Relaxed point defects in Ca4Li4Sb3As (Pm)

Each is one defect in a periodic cell, named by the atoms that it adds and removes. Nearby atoms may have rearranged, and its site needn't be the most stable one. Unless it was free, the lattice is the bulk crystal's, which may come from another functional.

Sb in place of one Li atom (As4Ca16Li15Sb13, charge -3, atomic moments summing to 0.4 μB), loosely relaxed in r2SCAN+rVV10:
48
Lattice="-7.5005 0 -8.1801 7.5465 0 -8.1962 7.5235 -9.0663 -0.0081" pbc="T T T"
Ca 7.387 -6.799 -13.79
Ca -0.153 -2.317 -13.85
Sb 2.078 -4.531 -13.1
Sb 1.787 -0.03 -13.059
Li -2.456 -0.026 -12.831
Li 4.95 -4.555 -12.732
Li 2.771 -6.796 -11.722
Li 2.745 -2.3 -11.674
As 5.502 -6.839 -11.486
As -2.021 -2.345 -11.517
As 5.549 -2.533 -11.225
Ca 0.086 -4.537 -10.652
Ca 7.579 -4.562 -10.645
Ca 0.001 -0.046 -10.62
Ca 3.981 -0.007 -10.083
Ca -3.663 -0.033 -10.009
Ca 3.892 -4.573 -9.872
Sb 1.76 -6.81 -9.075
Sb 1.802 -2.307 -9.059
Sb 9.269 -6.8 -9.019
Li 6.341 -6.785 -8.948
Li -1.137 -2.388 -8.941
Li 6.389 -2.314 -8.815
Li -1.054 -6.719 -8.614
Sb -1.64 -0.086 -7.8
Li 1.113 -4.519 -7.562
Li 8.697 -4.5 -7.612
Li 1.246 -0.075 -7.649
Li -6.452 -0.001 -7.614
Sb 5.755 -0.025 -7.392
Sb 5.778 -4.6 -7.349
Sb -1.732 -4.461 -7.195
Ca 3.659 -6.956 -6.645
Ca 11.238 -6.803 -6.565
Ca 3.695 -2.317 -6.514
Ca -3.773 -2.038 -6.42
Ca 7.537 -6.846 -5.894
Ca -0.275 -2.09 -5.538
Sb 2.028 -4.567 -4.9
Sb 2.14 -0.024 -4.907
Sb 5.417 -8.488 -4.726
Li 4.95 -4.694 -4.527
Li 2.822 -6.804 -3.509
Li 2.73 -2.329 -3.508
As 5.499 -6.481 -2.681
Ca 7.465 -9.008 -2.538
Ca 3.852 -4.468 -1.567
Sb 1.733 -2.24 -0.827

Sb in place of one Li atom (As4Ca16Li15Sb13, charge +3, atomic moments summing to 0.5 μB), loosely relaxed in r2SCAN+rVV10:
48
Lattice="-7.5005 0 -8.1801 7.5465 0 -8.1962 7.5235 -9.0663 -0.0081" pbc="T T T"
Ca 7.388 -6.728 -13.708
Ca -0.122 -2.356 -13.721
Sb 2.08 -4.534 -13.041
Sb 2.078 -0.014 -12.926
Li 4.979 -4.53 -12.797
Li -2.525 -0.001 -12.773
Li 2.86 -6.829 -11.767
Li 2.805 -2.322 -11.675
As 5.553 -2.257 -11.478
As 5.521 -6.803 -11.419
As -2.004 -2.275 -11.419
Ca 7.533 -4.589 -10.671
Ca 0.009 -4.473 -10.665
Ca -0.005 0 -10.563
Ca 3.941 -4.485 -9.93
Ca -3.581 -0.004 -9.943
Ca 3.896 -0.006 -9.923
Sb 1.769 -6.739 -9.17
Sb 9.307 -6.793 -9.064
Sb 1.775 -2.271 -9.034
Li -1.177 -6.78 -8.882
Li 6.333 -2.28 -8.892
Li 6.368 -6.792 -8.822
Li -1.162 -2.27 -8.812
Sb 1.192 -9.056 -7.609
Li 8.698 -9.063 -7.604
Li 8.659 -4.559 -7.567
Li 1.132 -4.542 -7.579
Sb 5.756 -9.062 -7.368
Sb -1.703 -4.555 -7.359
Sb 5.824 -4.523 -7.374
Sb 13.335 -9.065 -7.335
Ca 11.189 -6.727 -6.563
Ca 3.723 -6.754 -6.523
Ca -3.778 -2.309 -6.484
Ca 3.674 -2.343 -6.545
Ca 7.428 -6.802 -5.679
Ca -0.088 -2.274 -5.687
Sb 2.119 -0.005 -4.957
Sb 2.049 -4.536 -4.87
Li 4.957 -9.059 -4.641
Li 4.952 -4.537 -4.611
Li 2.82 -2.254 -3.568
Li 2.786 -6.768 -3.489
As 5.529 -6.813 -3.285
Ca 7.528 -9.065 -2.682
Ca 3.923 -4.59 -1.736
Sb 1.744 -2.322 -0.908

Sb in place of one Ca atom (As4Ca15Li16Sb13, charge +1), loosely relaxed in r2SCAN+rVV10:
48
Lattice="-7.5005 0 -8.1801 7.5465 0 -8.1962 7.5235 -9.0663 -0.0081" pbc="T T T"
Ca 7.434 -6.741 -13.867
Ca -0.078 -2.325 -13.874
Sb 1.949 -0.002 -13.169
Sb 2.102 -4.507 -13.057
Li 4.945 -9.059 -12.797
Li 4.99 -4.529 -12.832
Li 2.754 -6.811 -11.697
Li 2.858 -2.153 -11.654
As 5.546 -6.811 -11.484
As -1.978 -2.253 -11.487
As 5.586 -2.344 -11.496
Ca 0.056 -4.528 -10.679
Ca 7.575 -4.532 -10.682
Ca 0.021 0 -10.697
Ca 3.897 -4.565 -9.956
Ca -3.665 -0.005 -9.905
Sb 3.694 -0.003 -9.603
Sb 1.747 -6.787 -9.063
Sb 9.311 -6.84 -9.02
Sb 1.809 -2.228 -8.997
Li -1.156 -6.764 -8.901
Li 6.324 -6.84 -8.865
Li 6.354 -2.293 -8.902
Li -1.207 -2.214 -8.861
Li 1.16 -9.065 -7.679
Li 1.196 -4.564 -7.56
Li 8.727 -4.525 -7.572
Sb 13.261 -9.064 -7.45
Li 1.081 -0.003 -7.544
Sb 5.773 -9.061 -7.353
Sb 5.825 -4.558 -7.405
Sb -1.689 -4.514 -7.419
Ca 3.678 -6.808 -6.543
Ca 11.214 -6.764 -6.513
Ca -3.835 -2.253 -6.53
Ca 3.696 -2.3 -6.48
Ca -0.115 -2.262 -5.654
Ca 7.412 -6.808 -5.648
Sb 9.577 -9.065 -4.903
Sb 2.066 -4.549 -4.876
Li 4.974 -4.532 -4.641
Li 4.813 -9.058 -4.386
Li 2.833 -6.926 -3.469
Li 2.716 -2.265 -3.502
As 5.556 -6.72 -3.316
Ca 7.483 -9.065 -2.504
Ca 3.875 -4.513 -1.776
Sb 1.727 -2.286 -0.855

Sb in place of one Ca atom (As4Ca15Li16Sb13, charge -1), loosely relaxed in r2SCAN+rVV10:
48
Lattice="-7.5005 0 -8.1801 7.5465 0 -8.1962 7.5235 -9.0663 -0.0081" pbc="T T T"
Ca 7.477 -6.795 -13.855
Ca -0.043 -2.268 -13.877
Sb 9.551 -9.06 -13.169
Sb 2.127 -4.503 -13.078
Li 4.993 -4.591 -12.881
Li -2.532 -0.003 -12.813
Li 2.77 -6.812 -11.737
As 5.62 -2.394 -11.566
As 5.539 -6.824 -11.49
As -1.984 -2.246 -11.503
Li 2.924 -2.011 -11.524
Ca 0.043 -4.567 -10.726
Ca 7.558 -4.496 -10.715
Ca 0.035 -0.007 -10.693
Ca 3.87 -4.549 -9.997
Ca 3.87 -9.065 -9.935
Sb 1.793 -6.788 -9.076
Sb 3.419 -0.01 -9.118
Sb 9.165 -6.721 -9.045
Sb 1.597 -2.371 -9.023
Li 6.279 -6.805 -8.905
Li -1.265 -2.266 -8.891
Li 6.317 -2.246 -8.934
Li 1.267 -9.059 -7.638
Li 1.171 -4.614 -7.565
Li 8.728 -4.475 -7.571
Li 1.12 -0.017 -7.554
Sb 5.801 -4.504 -7.452
Sb 5.788 -9.062 -7.409
Sb 13.55 -9.058 -7.352
Sb -1.738 -4.567 -7.433
Ca 11.198 -6.902 -6.626
Ca 3.67 -2.168 -6.615
Ca 3.72 -6.82 -6.472
Ca -3.801 -2.236 -6.47
Ca 7.419 -6.778 -5.722
Ca -0.111 -2.294 -5.717
Sb 2.083 -4.546 -4.895
Sb 2.033 -0.001 -4.893
Li 4.981 -4.461 -4.697
Li 4.74 -9.062 -4.13
Li 2.737 -2.266 -3.547
As 5.592 -6.658 -3.4
Li 2.902 -7.058 -3.327
Ca 7.475 -9.062 -2.47
Ca 3.856 -4.526 -1.818
Sb 1.773 -2.271 -0.872
Li 6.299 -6.803 -0.748

Sb in place of one Ca atom (As4Ca15Li16Sb13, charge -3), loosely relaxed in r2SCAN+rVV10:
48
Lattice="-7.5005 0 -8.1801 7.5465 0 -8.1962 7.5235 -9.0663 -0.0081" pbc="T T T"
Ca 7.442 -6.708 -13.741
Ca -0.092 -2.228 -13.619
Sb 9.55 -8.994 -13.082
Sb 2.021 -4.498 -13.055
Li 4.856 -4.715 -12.959
Li 4.873 -9.059 -12.708
As 5.5 -2.488 -12.075
Li 2.765 -6.763 -11.726
Li 2.814 -1.94 -11.487
As 5.482 -6.742 -11.415
As -2.071 -2.219 -11.398
Li 10.938 -7.881 -10.786
Ca 7.49 -4.378 -10.715
Ca 7.518 -9.013 -10.615
Ca -0.05 -4.585 -10.624
Ca 3.84 -4.332 -9.952
Ca 3.843 -9.005 -9.879
Sb 4.935 -0.984 -9.753
Sb 1.77 -6.794 -9.063
Sb 9.121 -6.698 -9.033
Sb 1.404 -2.341 -9.022
Li 6.266 -6.7 -8.885
Li -1.386 -2.292 -8.889
Li 6.735 -2.14 -8.399
Li 8.641 -9.021 -7.706
Li 1.17 -9.03 -7.564
Li 1.091 -4.62 -7.629
Li 8.66 -4.429 -7.606
Sb -1.846 -4.652 -7.502
Sb 5.727 -9.007 -7.42
Sb 5.766 -4.453 -7.37
Sb 13.441 -8.986 -6.984
Ca 3.641 -2.123 -6.894
Ca 11.13 -6.869 -6.695
Ca -3.843 -2.271 -6.453
Ca 3.683 -6.735 -6.316
Ca -0.082 -2.289 -5.957
Ca 7.42 -6.736 -5.787
Sb 9.548 -9.033 -5.013
Sb 2.02 -4.434 -4.94
Li 4.929 -4.338 -4.712
Li -2.607 -0.008 -4.49
Li 2.773 -2.203 -3.629
As 5.568 -6.628 -3.521
Ca 7.59 -9.054 -2.62
Ca 3.722 -4.633 -1.923
Sb 1.794 -2.216 -0.916
Li 6.201 -6.997 -0.75

Sb in place of one Ca atom (As4Ca15Li16Sb13, charge -5), relaxed in r2SCAN+rVV10:
48
Lattice="-7.5005 0 -8.1801 7.5465 0 -8.1962 7.5235 -9.0663 -0.0081" pbc="T T T"
Sb -1.349 0 -14.638
Ca 7.508 -6.716 -13.551
Ca -0.022 -2.359 -13.556
Sb 9.68 -9.059 -13.108
Sb 2.052 -4.616 -13.132
Li 4.892 -4.775 -13.016
Li 4.8 -9.06 -12.566
As 5.566 -2.529 -11.993
Li 2.769 -6.853 -11.822
As 5.415 -6.76 -11.354
As -2.106 -2.287 -11.357
Li 10.795 -7.585 -11.056
Li 3.268 -1.511 -11.078
Ca -0.051 -0.006 -10.758
Ca -0.117 -4.687 -10.654
Ca 7.411 -4.354 -10.68
Ca 3.785 -4.43 -10.086
Ca -3.706 0 -9.814
Sb 4.683 -0.033 -9.317
Sb 1.738 -6.851 -9.102
Sb 8.982 -6.656 -9.129
Sb 1.464 -2.404 -9.116
Li 6.2 -6.712 -8.917
Li -1.328 -2.333 -8.911
Li -1.058 -7.149 -8.532
Li 6.466 -1.919 -8.51
Li 8.672 -9.064 -7.841
Li 1.098 -4.651 -7.647
Li 8.615 -4.427 -7.648
Li 1.181 -9.063 -7.521
Sb -1.815 -4.692 -7.549
Sb 5.692 -4.38 -7.49
Sb 5.748 -9.06 -7.446
Ca 11.225 -7.096 -6.99
Ca 3.685 -1.987 -6.942
Ca 3.729 -6.759 -6.352
Ca -3.795 -2.306 -6.354
Ca 7.406 -6.739 -5.925
Ca -0.116 -2.328 -5.947
Sb 9.491 -9.064 -5.054
Sb 2.025 -4.437 -4.945
Li 4.891 -4.297 -4.797
Li -2.635 -0.005 -4.406
As 5.538 -6.561 -3.748
Li 2.736 -2.21 -3.628
Ca 7.361 -9.063 -2.689
Ca 3.745 -4.621 -1.915
Sb 1.707 -2.208 -0.91

Sb in place of one Ca atom (As4Ca15Li16Sb13, charge -2, atomic moments summing to 0.4 μB), loosely relaxed in r2SCAN+rVV10:
48
Lattice="-7.5005 0 -8.1801 7.5465 0 -8.1962 7.5235 -9.0663 -0.0081" pbc="T T T"
Ca 7.474 -6.751 -13.808
Ca -0.045 -2.306 -13.832
Sb 9.534 -9.059 -13.121
Sb 2.111 -4.515 -13.082
Li 4.972 -4.629 -12.897
Li -2.547 -0.004 -12.782
Li 2.784 -6.813 -11.758
As 5.635 -2.422 -11.665
As 5.524 -6.817 -11.476
As -2.008 -2.249 -11.485
Li 2.928 -1.988 -11.463
Li 10.471 -7.11 -11.427
Ca 0.019 -4.576 -10.71
Ca 7.538 -4.475 -10.69
Ca 0.027 -0.001 -10.629
Ca 3.83 -4.518 -9.996
Ca 3.863 -9.062 -9.929
Sb 1.786 -6.805 -9.083
Sb 9.089 -6.679 -9.041
Sb 1.53 -2.392 -9.042
Li 6.198 -2.191 -8.958
Sb 3.871 -0.085 -9.019
Li 6.25 -6.761 -8.908
Li -1.293 -2.3 -8.898
Li 1.273 -0.01 -7.66
Li 1.31 -9.057 -7.623
Li 1.145 -4.619 -7.607
Li 8.688 -4.451 -7.605
Sb 5.753 -4.463 -7.456
Sb 5.785 -9.059 -7.427
Sb -1.776 -4.604 -7.437
Sb 13.641 -9.046 -7.221
Ca 11.184 -6.928 -6.7
Ca 3.655 -2.162 -6.66
Ca 3.722 -6.814 -6.432
Ca -3.796 -2.239 -6.437
Ca 7.444 -6.774 -5.799
Ca -0.088 -2.293 -5.796
Sb 2.069 -4.538 -4.888
Sb 2.032 0.001 -4.916
Li 4.966 -4.434 -4.702
Li -2.781 -0.004 -4.07
Li 2.742 -2.259 -3.56
As 5.605 -6.642 -3.474
Ca 7.478 -9.063 -2.502
Ca 3.809 -4.538 -1.812
Sb 1.763 -2.246 -0.879
Li 6.23 -6.845 -0.769

Sb in place of one Ca atom (As4Ca15Li16Sb13, charge -4, atomic moments summing to 0.4 μB), relaxed in r2SCAN+rVV10:
48
Lattice="-7.5005 0 -8.1801 7.5465 0 -8.1962 7.5235 -9.0663 -0.0081" pbc="T T T"
Sb 6.159 -9.06 -14.835
Ca 7.49 -6.712 -13.61
Ca -0.029 -2.343 -13.605
Sb 9.635 -9.051 -13.086
Sb 2.05 -4.602 -13.122
Li 4.897 -4.741 -12.988
Li -2.69 -0.008 -12.62
As 5.57 -2.493 -11.946
Li 2.766 -6.845 -11.81
As 5.435 -6.775 -11.39
As -2.089 -2.276 -11.382
Li 3.224 -1.556 -11.102
Li 10.792 -7.569 -11.024
Ca 7.501 -9.062 -10.695
Ca -0.077 -4.652 -10.67
Ca 7.453 -4.39 -10.695
Ca 3.762 -4.436 -10.07
Ca 3.812 -9.061 -9.855
Sb 4.65 -0.071 -9.184
Sb 1.738 -6.848 -9.101
Sb 8.993 -6.657 -9.089
Sb 1.461 -2.401 -9.085
Li 6.199 -6.714 -8.913
Li -1.334 -2.33 -8.904
Li -1.103 -7.044 -8.672
Li 6.45 -2.03 -8.623
Li 8.718 -9.065 -7.801
Li 1.099 -4.649 -7.647
Li 8.623 -4.424 -7.642
Li 1.215 -9.062 -7.544
Sb -1.818 -4.673 -7.521
Sb 5.7 -4.401 -7.477
Sb 5.73 -9.057 -7.44
Ca 11.19 -7.031 -6.913
Ca 3.65 -2.056 -6.873
Ca 3.701 -6.754 -6.352
Ca -3.819 -2.304 -6.354
Ca 7.432 -6.745 -5.907
Ca -0.098 -2.32 -5.929
Sb 9.511 -9.063 -5.029
Sb 2.022 -4.445 -4.937
Li 4.9 -4.329 -4.773
Li -2.603 0.001 -4.517
As 5.555 -6.589 -3.698
Li 2.737 -2.216 -3.618
Ca -0.155 -0.002 -2.653
Ca 3.726 -4.608 -1.898
Sb 1.711 -2.212 -0.908

Li in place of one As atom (As3Ca16Li17Sb12, charge +2), loosely relaxed in r2SCAN+rVV10:
48
Lattice="-7.5005 0 -8.1801 7.5465 0 -8.1962 7.5235 -9.0663 -0.0081" pbc="T T T"
Ca 7.469 -6.799 -14.086
Ca 0.014 -2.259 -13.861
Sb 2.139 -4.54 -13.051
Sb 9.701 -8.973 -12.982
Li 5.089 -9.052 -12.803
Li 5.089 -4.568 -12.818
Li 2.83 -6.805 -11.701
Li 2.809 -2.286 -11.686
Li 8.619 -6.799 -11.559
As 5.781 -6.803 -11.489
As 5.595 -2.247 -11.502
As -1.933 -2.286 -11.421
Ca 0.144 -4.443 -10.589
Ca 7.583 -4.334 -10.571
Ca 0.059 -0.187 -10.55
Ca 3.943 -9.05 -9.909
Ca 3.944 -4.547 -9.924
Ca 3.872 -0.161 -9.844
Sb 1.754 -6.801 -9.089
Sb 9.443 -6.8 -9.057
Sb 1.815 -2.308 -8.971
Li -1.173 -6.809 -8.905
Li 6.521 -6.79 -8.901
Li -1.151 -2.277 -8.791
Li 6.402 -2.238 -8.797
Li 1.242 -9.051 -7.563
Li 1.252 -4.557 -7.565
Li 8.778 -4.537 -7.589
Li 1.25 0.001 -7.581
Sb 5.887 -9.046 -7.376
Sb -1.66 -4.531 -7.404
Sb 5.878 -4.539 -7.39
Sb 5.857 -0.01 -7.393
Ca 3.719 -6.796 -6.668
Ca 11.281 -6.797 -6.558
Ca -3.76 -2.261 -6.477
Ca 3.757 -2.273 -6.505
Ca 7.532 -6.796 -5.722
Ca -0.01 -2.281 -5.694
Sb 9.642 -9.063 -4.88
Sb 2.153 -4.626 -4.793
Li 5.045 -4.454 -4.664
Li -2.477 -0.075 -4.653
Li 3.584 -6.806 -3.529
Li 2.79 -2.251 -3.496
Ca 0.133 -0.088 -2.428
Ca 3.85 -4.371 -1.662
Sb 1.792 -2.217 -0.776

Li in place of one As atom (As3Ca16Li17Sb12, charge +4), loosely relaxed in r2SCAN+rVV10:
48
Lattice="-7.5005 0 -8.1801 7.5465 0 -8.1962 7.5235 -9.0663 -0.0081" pbc="T T T"
Ca 7.475 -6.798 -14.046
Ca 0.026 -2.268 -13.878
Sb 2.157 -4.536 -13.068
Sb 9.721 -8.959 -12.965
Li 5.099 -9.038 -12.81
Li 5.093 -4.544 -12.812
Li 2.835 -6.803 -11.726
Li 2.824 -2.294 -11.695
As 5.759 -6.798 -11.481
Li 8.4 -6.801 -11.495
As 5.607 -2.206 -11.459
As -1.918 -2.32 -11.433
Ca 0.238 -4.348 -10.591
Ca 7.583 -4.304 -10.55
Ca 0.064 -0.232 -10.533
Ca 3.942 -9.052 -9.92
Ca 3.947 -4.557 -9.915
Ca 3.847 -0.23 -9.8
Sb 1.71 -6.801 -9.144
Sb 9.472 -6.805 -9.067
Li 6.46 -6.795 -8.94
Sb 1.829 -2.323 -8.946
Li -1.132 -2.278 -8.759
Li 6.397 -2.242 -8.778
Li -1.019 -6.792 -8.71
Li 1.249 -9.04 -7.556
Li 1.245 -4.567 -7.557
Li 8.81 -4.502 -7.606
Li 1.288 -0.044 -7.593
Sb 5.885 -9.031 -7.363
Sb 5.892 -4.56 -7.361
Sb -1.645 -4.525 -7.395
Sb 5.88 -0.007 -7.409
Ca 3.685 -6.795 -6.733
Ca 11.333 -6.796 -6.553
Ca -3.764 -2.291 -6.512
Ca 3.762 -2.24 -6.52
Ca 7.716 -6.807 -5.956
Ca -0.001 -2.266 -5.689
Sb 2.135 -0.001 -4.876
Sb 2.179 -4.644 -4.776
Li 4.985 -4.318 -4.732
Li -2.557 -0.212 -4.735
Li 3.21 -6.805 -3.484
Li 2.798 -2.254 -3.509
Ca 0.22 -0.179 -2.408
Ca 3.827 -4.305 -1.614
Sb 1.8 -2.208 -0.762

Li in place of one As atom (As3Ca16Li17Sb12, charge -2, atomic moments summing to 0.6 μB), relaxed in r2SCAN+rVV10:
48
Lattice="-7.5005 0 -8.1801 7.5465 0 -8.1962 7.5235 -9.0663 -0.0081" pbc="T T T"
Ca 7.423 -6.811 -13.819
Ca -0.117 -2.305 -13.795
Sb 2.107 -4.529 -13.106
Sb 2.048 -0.017 -13.068
Li 4.973 -4.545 -12.808
Li -2.55 -0.002 -12.775
Li 2.745 -6.805 -11.717
Li 2.781 -2.276 -11.701
As 5.532 -2.306 -11.459
As 5.536 -6.8 -11.446
As -1.992 -2.236 -11.415
Ca 0.026 -4.549 -10.658
Ca 7.541 -4.513 -10.646
Ca 0.022 -0.015 -10.644
Ca 3.881 -9.056 -9.902
Ca 3.875 -4.542 -9.916
Ca 3.909 -0.007 -9.879
Sb 9.233 -6.798 -9.054
Sb 1.805 -6.802 -9.022
Sb 1.753 -2.27 -9.048
Li 6.344 -6.785 -8.849
Li -1.155 -2.276 -8.84
Li 6.392 -2.24 -8.846
Li -1.078 -6.848 -8.718
Li 1.149 -4.547 -7.596
Li 8.669 -4.526 -7.617
Li -6.366 -0.004 -7.572
Li 1.129 -0.008 -7.606
Sb 5.797 -4.496 -7.432
Sb -1.736 -0.014 -7.386
Sb -1.72 -4.525 -7.34
Sb 5.821 -0.029 -7.276
Ca 11.222 -6.804 -6.626
Ca 3.665 -2.247 -6.568
Ca 3.72 -6.774 -6.468
Ca -3.843 -2.281 -6.547
Ca 7.385 -6.779 -5.699
Ca -0.139 -2.247 -5.647
Sb 1.998 -4.502 -4.891
Sb 2.082 -0.005 -4.922
Li 4.906 -4.437 -4.67
Li -2.587 -0.071 -4.635
Li 2.614 -6.795 -3.512
Li 2.757 -2.258 -3.518
Li 5.495 -6.789 -3.27
Ca 7.558 -9.059 -2.48
Ca 3.875 -4.531 -1.726
Sb 1.744 -2.259 -0.861

Li in place of one As atom (As3Ca16Li17Sb12, charge +3, atomic moments summing to 0.2 μB), loosely relaxed in r2SCAN+rVV10:
48
Lattice="-7.5005 0 -8.1801 7.5465 0 -8.1962 7.5235 -9.0663 -0.0081" pbc="T T T"
Ca 7.468 -6.801 -14.067
Ca 0.019 -2.26 -13.871
Sb 2.144 -4.537 -13.058
Sb 9.71 -8.964 -12.975
Li 5.092 -9.045 -12.805
Li 5.088 -4.559 -12.813
Li 2.834 -6.804 -11.712
Li 2.813 -2.29 -11.691
As 5.773 -6.8 -11.486
Li 8.532 -6.799 -11.533
As 5.601 -2.231 -11.48
As -1.926 -2.3 -11.428
Ca 0.184 -4.398 -10.586
Ca 7.584 -4.321 -10.56
Ca 0.063 -0.204 -10.544
Ca 3.942 -9.05 -9.912
Ca 3.945 -4.549 -9.917
Ca 3.861 -0.2 -9.82
Sb 1.729 -6.8 -9.118
Sb 9.458 -6.803 -9.056
Sb 1.819 -2.316 -8.959
Li 6.497 -6.791 -8.921
Li -1.104 -6.801 -8.808
Li -1.142 -2.276 -8.776
Li 6.403 -2.243 -8.785
Li 1.247 -9.045 -7.562
Li 1.251 -4.563 -7.561
Li 8.791 -4.517 -7.598
Li 1.266 -0.023 -7.589
Sb 5.883 -9.038 -7.368
Sb -1.653 -4.528 -7.398
Sb 5.88 -4.548 -7.374
Sb 5.869 -0.008 -7.397
Ca 3.703 -6.796 -6.708
Ca 11.309 -6.798 -6.555
Ca -3.763 -2.272 -6.494
Ca 3.759 -2.26 -6.513
Ca 7.617 -6.801 -5.843
Ca -0.007 -2.274 -5.694
Sb 9.65 -9.064 -4.884
Sb 2.167 -4.639 -4.785
Li 5.015 -4.385 -4.696
Li -2.516 -0.144 -4.692
Li 3.424 -6.808 -3.508
Li 2.793 -2.252 -3.504
Ca 0.166 -0.132 -2.417
Ca 3.834 -4.335 -1.635
Sb 1.798 -2.214 -0.77

Li in place of one As atom (As3Ca16Li17Sb12, charge -1, atomic moments summing to 0.3 μB), relaxed in r2SCAN+rVV10:
48
Lattice="-7.5005 0 -8.1801 7.5465 0 -8.1962 7.5235 -9.0663 -0.0081" pbc="T T T"
Ca 7.42 -6.802 -13.836
Ca -0.113 -2.292 -13.826
Sb 2.102 -4.529 -13.095
Sb 2.052 -0.015 -13.068
Li 4.975 -9.057 -12.799
Li 4.98 -4.539 -12.801
Li 2.758 -6.807 -11.709
Li 2.778 -2.286 -11.705
As 5.54 -6.801 -11.457
As 5.537 -2.306 -11.458
As -1.995 -2.218 -11.434
Ca 0.032 -4.503 -10.649
Ca 7.529 -4.522 -10.645
Ca 0.003 0 -10.631
Ca 3.901 -9.057 -9.908
Ca 3.895 -4.543 -9.922
Ca 3.872 -0.072 -9.867
Sb 1.779 -6.802 -9.041
Sb 9.264 -6.798 -9.047
Sb 1.744 -2.277 -9.04
Li 6.352 -6.788 -8.853
Li -1.166 -2.265 -8.842
Li 6.377 -2.261 -8.84
Li -1.078 -6.802 -8.742
Li 1.149 -4.549 -7.591
Li 8.67 -4.533 -7.609
Li -6.369 -0.001 -7.577
Li 1.136 -0.009 -7.603
Sb 5.79 -4.513 -7.406
Sb -1.728 -0.013 -7.391
Sb -1.72 -4.52 -7.338
Sb 5.81 -0.007 -7.337
Ca 11.225 -6.794 -6.581
Ca 3.68 -2.255 -6.556
Ca 3.709 -6.795 -6.504
Ca -3.832 -2.274 -6.542
Ca 7.405 -6.791 -5.708
Ca -0.137 -2.254 -5.658
Sb 2.024 -4.516 -4.886
Sb 2.066 -0.001 -4.912
Li 4.951 -4.428 -4.644
Li -2.573 -0.087 -4.631
Li 2.593 -6.809 -3.494
Li 2.751 -2.254 -3.516
Li 5.476 -6.791 -3.292
Ca 0.032 -0.046 -2.46
Ca 3.853 -4.48 -1.696
Sb 1.734 -2.261 -0.85

Li in place of one As atom (As3Ca16Li17Sb12, charge -3, atomic moments summing to 0.3 μB), loosely relaxed in r2SCAN+rVV10:
48
Lattice="-7.5005 0 -8.1801 7.5465 0 -8.1962 7.5235 -9.0663 -0.0081" pbc="T T T"
Ca 7.421 -6.817 -13.814
Ca -0.132 -2.317 -13.789
Sb 2.121 -4.531 -13.119
Sb 2.035 -0.031 -13.079
Li 4.977 -9.061 -12.788
Li 4.976 -4.535 -12.794
Li 2.754 -6.803 -11.721
Li 2.785 -2.283 -11.704
As 5.536 -6.799 -11.442
As 5.528 -2.33 -11.421
As -2.002 -2.197 -11.431
Ca 0.027 -4.556 -10.678
Ca 7.544 -4.52 -10.651
Ca 0.014 -0.014 -10.64
Ca 3.883 -9.059 -9.904
Ca 11.445 -9.051 -9.922
Ca 3.877 -4.547 -9.909
Sb 9.221 -6.799 -9.071
Sb 1.76 -2.264 -9.055
Sb 1.826 -6.796 -9.006
Li 6.353 -6.786 -8.833
Li -1.148 -2.289 -8.842
Li 6.397 -2.247 -8.844
Li -1.07 -6.806 -8.717
Li 1.145 -4.533 -7.595
Li 8.655 -4.542 -7.615
Li -6.36 -0.006 -7.581
Li 1.139 0 -7.607
Sb 5.785 -4.505 -7.415
Sb -1.736 -0.031 -7.411
Sb -1.716 -4.506 -7.306
Sb 5.815 -0.024 -7.295
Ca 11.215 -6.806 -6.663
Ca -3.853 -2.288 -6.572
Ca 3.666 -2.24 -6.566
Ca 3.73 -6.795 -6.447
Ca 7.35 -6.804 -5.64
Ca -0.147 -2.21 -5.607
Sb 2.001 -4.5 -4.897
Sb 2.1 -0.002 -4.929
Li 4.924 -4.423 -4.637
Li -2.584 -0.096 -4.65
Li 2.603 -6.805 -3.525
Li 2.759 -2.254 -3.519
Li 5.479 -6.8 -3.267
Ca 7.543 -9.037 -2.498
Ca 3.893 -4.551 -1.728
Sb 1.743 -2.261 -0.868

Li in place of one Sb atom (As4Ca16Li17Sb11, charge +2), loosely relaxed in r2SCAN+rVV10:
48
Lattice="-7.5005 0 -8.1801 7.5465 0 -8.1962 7.5235 -9.0663 -0.0081" pbc="T T T"
Ca 7.354 -6.802 -13.897
Ca -0.165 -2.254 -13.871
Sb 2.063 0 -13.144
Sb 1.998 -4.485 -13.009
Li 4.839 -9.053 -12.841
Li 4.929 -4.484 -12.756
Li 2.658 -6.81 -11.668
Li 2.656 -2.249 -11.661
As 5.444 -6.808 -11.492
As 5.473 -2.263 -11.474
As -2.094 -2.241 -11.472
Ca 7.535 -9.062 -10.812
Ca 7.48 -4.565 -10.602
Ca -0.043 -4.494 -10.577
Ca 3.883 0.001 -10.117
Ca 3.765 -4.52 -9.899
Ca -3.721 -0.002 -9.896
Sb 1.693 -6.805 -9.009
Li 6.224 -6.855 -8.887
Sb 9.154 -6.903 -8.945
Li -1.3 -2.205 -8.879
Sb 1.628 -2.161 -8.932
Li 6.273 -2.261 -8.849
Li 1.105 -4.541 -7.58
Li 8.623 -4.531 -7.587
Li -6.476 -0.002 -7.603
Li 0.172 -0.006 -7.625
Li 10.172 -9.064 -7.547
Sb 13.114 -9.062 -7.402
Sb 5.739 -4.592 -7.377
Sb -1.78 -4.474 -7.42
Ca 3.605 -6.78 -6.493
Ca -3.927 -2.288 -6.514
Ca 11.187 -6.613 -6.443
Ca 3.661 -2.434 -6.423
Ca 7.395 -6.682 -5.612
Ca -0.133 -2.384 -5.608
Sb 9.409 -9.063 -4.949
Sb 1.97 -4.574 -4.826
Li -2.506 -0.012 -4.706
Li 4.924 -4.565 -4.577
Li 2.619 -6.823 -3.473
Li 2.634 -2.258 -3.483
As 5.444 -6.806 -3.307
Ca 7.493 -9.064 -2.476
Ca 3.744 -4.546 -1.728
Sb 1.668 -2.261 -0.83
Li 6.254 -6.814 -0.678
